La2CuAl3 (P3m1)

This crystal was built from Y2CuAl3 (P3m1; itself a constructed crystal) by replacing Y by La.

We optimised the atoms and lattice with plane-wave PBEsol, keeping the symmetry. For comparison we relaxed it with the hybrid HSE06.

Computing times, on virtual CPUs of a shared Intel Xeon server
Method | k-points | One run
PBEsol | 10×10×5 | 48 s on 1 CPU
HSE06 | 8×8×4 | 80 s on 4 CPUs
One run is the wall time to compute the 6-atom cell from scratch, at fixed geometry with those k-points, plus any analysis of its bands, orbitals and charges, which differs between methods.

The plasma energy is the unscreened one, from the bands' slopes on the Fermi surface, which was sampled on a fine grid of its own, and not on the k-mesh. It is not the plasmon's energy, which is shifted by transitions between bands. Among metals that have been measured, Drude fits to optical data mostly come within 10% of such values for simple and noble metals. They are up to about 40% lower for transition metals and their compounds, and lower still for strongly correlated ones. The mean over directions is a root mean square. The product ρλ of resistivity and mean free path follows from the Fermi surface alone, which was sampled on a fine grid of its own, and not on the k-mesh. It assumes one mean free path λ for all electrons, and gives neither ρ nor λ by itself. The smaller it is, the less resistivity a thin film's or wire's surfaces add. As a guide to real films it is rough: among metals that have been measured, fits to resistivity against thickness match it for some, and are larger for most, at times tenfold. The mean over directions is a harmonic one, and can be far from the value in any one direction: here the values in the basal plane and along c differ by a factor of up to 1.7. HSE06 tends to make a metal's bands too wide and its moments too large, so a GGA is often nearer to measurement.

Trigonal, P3m1 (No. 156), with a = 4.540 Å, c = 7.696 Å
Al 1b (1/3, 2/3, 0.751), 1c (2/3, 1/3, 0.247), 1c (2/3, 1/3, 0.716)
Cu 1b (1/3, 2/3, 0.226)
La 1a (0, 0, 0.006), 1a (0, 0, 0.469)

Formation energy (eV/atom): PBEsol gives −0.350, HSE06 gives −0.457
Volume per atom (Å³): PBEsol gives 22.90, HSE06 gives 24.01
Drude plasma energy (mean over directions), in eV: PBEsol gives 2.87
Resistivity times mean free path, ρλ (mean over directions), in 10⁻¹⁶ Ω m²: PBEsol gives 22.0

It has no band gap in PBEsol. It has none in HSE06 either.

At 0 K, PBEsol finds an imaginary vibration in a supercell of 192 atoms, which may only come from too few k-points.